Relaxed surfaces of Co5Fe3 (P4/mmm)

Miller indices refer to the conventional cell with roughly a = 2.8 Å, c = 11.3 Å. A slab's termination, or an adsorbate's site, needn't be the most stable one. Unless it was free, the lattice is the bulk crystal's, which may come from another functional.

A (110) slab with Co16 beyond the crystal's formula (36 Co and 12 Fe atoms, net moment 103 μB), relaxed in r2SCAN:
48
Lattice="3.9977 0 0 0 11.3164 0 0 0 24.1343" pbc="T T F"
Co 1.999 1.419 7.113
Co 1.999 4.239 7.1
Co 1.999 7.077 7.1
Co 1.999 9.897 7.113
Co 0 0 7.182
Co 0 2.818 7.17
Co 0 5.658 7.158
Co 0 8.499 7.17
Co 1.999 0 9.006
Fe 1.999 2.824 9.034
Fe 1.999 5.658 9.023
Fe 1.999 8.492 9.034
Co 0 1.414 9.107
Co 0 4.245 9.09
Co 0 7.071 9.09
Co 0 9.902 9.107
Co 0 0 11.066
Co 1.999 1.406 11.063
Fe 0 2.816 11.078
Co 1.999 4.245 11.065
Fe 0 5.658 11.074
Co 1.999 7.071 11.065
Fe 0 8.5 11.078
Co 1.999 9.91 11.063
Co 1.999 0 13.068
Co 0 1.406 13.072
Fe 1.999 2.816 13.056
Co 0 4.245 13.07
Fe 1.999 5.658 13.061
Co 0 7.071 13.07
Fe 1.999 8.5 13.056
Co 0 9.91 13.072
Co 1.999 1.414 15.028
Co 1.999 4.245 15.044
Co 1.999 7.071 15.044
Co 1.999 9.902 15.028
Co 0 0 15.128
Fe 0 2.824 15.101
Fe 0 5.658 15.111
Fe 0 8.492 15.101
Co 1.999 0 16.952
Co 0 1.419 17.021
Co 1.999 2.818 16.964
Co 0 4.239 17.035
Co 1.999 5.658 16.976
Co 0 7.077 17.035
Co 1.999 8.499 16.964
Co 0 9.897 17.021

A (110) slab with Co14Fe2 beyond the crystal's formula (34 Co and 14 Fe atoms, net moment 104.9 μB), relaxed in r2SCAN:
48
Lattice="3.9977 0 0 0 11.3164 0 0 0 24.1343" pbc="T T F"
Co 1.999 1.389 7.147
Fe 0 2.824 7.07
Co 1.999 4.281 7.12
Co 0 5.664 7.147
Co 1.999 7.081 7.112
Co 1.999 9.902 7.124
Co 0 8.502 7.173
Co 0 11.311 7.166
Fe 1.999 2.829 9.035
Fe 1.999 5.666 9.039
Fe 1.999 8.495 9.041
Co 1.999 11.31 9.031
Co 0 1.432 9.072
Co 0 4.238 9.07
Co 0 7.075 9.095
Co 0 9.907 9.105
Co 0 0.002 11.064
Co 1.999 1.408 11.057
Fe 0 2.813 11.067
Co 1.999 4.246 11.064
Fe 0 5.656 11.071
Co 1.999 7.073 11.071
Fe 0 8.502 11.082
Co 1.999 9.909 11.068
Co 0 1.407 13.066
Fe 1.999 2.815 13.052
Co 0 4.243 13.063
Fe 1.999 5.661 13.063
Co 0 7.071 13.07
Fe 1.999 8.504 13.067
Co 0 9.909 13.078
Co 1.999 11.314 13.07
Co 1.999 1.409 15.029
Co 1.999 4.242 15.039
Co 0 0.006 15.103
Fe 0 2.822 15.093
Fe 0 5.65 15.096
Co 1.999 7.079 15.064
Fe 0 8.487 15.099
Co 1.999 9.884 15.062
Co 1.999 0.005 16.968
Co 0 1.414 17.011
Co 1.999 2.814 16.962
Co 0 4.235 17.022
Co 1.999 5.653 16.987
Co 0 7.036 17.015
Co 0 9.927 16.988
Fe 1.999 8.493 17.064

A (110) slab with Co7Fe beyond the crystal's formula (32 Co and 16 Fe atoms, net moment 106.8 μB), relaxed in r2SCAN:
48
Lattice="3.9977 0 0 0 11.3164 0 0 0 24.1343" pbc="T T F"
Fe 0 2.819 7.059
Co 1.999 4.241 7.129
Fe 0 5.665 7.052
Co 1.999 7.123 7.128
Co 1.999 9.902 7.136
Co 1.999 1.384 7.154
Co 0 8.502 7.159
Co 0 11.309 7.173
Fe 1.999 2.824 9.045
Fe 1.999 5.665 9.034
Co 1.999 11.31 9.041
Co 0 1.43 9.077
Co 0 4.249 9.053
Co 0 7.063 9.074
Fe 1.999 8.498 9.056
Co 0 9.905 9.109
Co 0 0.003 11.065
Co 1.999 1.411 11.06
Fe 0 2.816 11.064
Co 1.999 4.249 11.062
Fe 0 5.657 11.066
Co 1.999 7.069 11.071
Fe 0 8.497 11.08
Co 1.999 9.905 11.072
Co 0 1.411 13.062
Fe 1.999 2.82 13.055
Co 0 4.247 13.063
Fe 1.999 5.66 13.068
Co 0 7.068 13.072
Fe 1.999 8.5 13.07
Co 0 9.906 13.074
Co 1.999 11.314 13.07
Co 1.999 1.411 15.026
Co 0 0.006 15.093
Fe 0 2.818 15.078
Co 1.999 4.253 15.06
Fe 0 5.651 15.101
Co 1.999 7.068 15.081
Fe 0 8.493 15.089
Co 1.999 9.887 15.057
Co 1.999 0.008 16.961
Co 0 1.414 16.998
Co 1.999 2.814 16.975
Co 0 4.194 17.006
Co 0 7.076 17.006
Co 0 9.932 16.981
Fe 1.999 5.652 17.083
Fe 1.999 8.498 17.075

A (110) slab (30 Co and 18 Fe atoms, net moment 108.3 μB), relaxed in r2SCAN:
48
Lattice="3.9977 0 0 0 11.3164 0 0 0 24.1343" pbc="T T F"
Fe 0 5.658 7.04
Fe 0 2.822 7.058
Co 1.999 4.233 7.14
Co 1.999 7.083 7.14
Fe 0 8.494 7.058
Co 0 0 7.163
Co 1.999 1.374 7.164
Co 1.999 9.942 7.164
Fe 1.999 5.658 9.043
Co 1.999 0 9.074
Co 0 1.426 9.08
Fe 1.999 2.823 9.051
Co 0 4.245 9.059
Co 0 7.072 9.059
Fe 1.999 8.493 9.051
Co 0 9.891 9.08
Co 0 0 11.063
Co 1.999 1.414 11.069
Fe 0 2.818 11.069
Co 1.999 4.248 11.068
Fe 0 5.658 11.064
Co 1.999 7.069 11.068
Fe 0 8.499 11.069
Co 1.999 9.903 11.069
Co 1.999 0 13.071
Co 0 1.414 13.065
Fe 1.999 2.818 13.065
Co 0 4.248 13.066
Fe 1.999 5.658 13.071
Co 0 7.069 13.066
Fe 1.999 8.499 13.065
Co 0 9.903 13.065
Co 0 0 15.06
Co 1.999 1.426 15.054
Fe 0 2.823 15.083
Co 1.999 4.245 15.075
Fe 0 5.658 15.091
Co 1.999 7.072 15.075
Fe 0 8.493 15.083
Co 1.999 9.891 15.054
Co 1.999 0 16.972
Co 0 1.374 16.97
Co 0 4.233 16.994
Co 0 7.083 16.994
Co 0 9.942 16.97
Fe 1.999 2.822 17.077
Fe 1.999 5.658 17.094
Fe 1.999 8.494 17.077
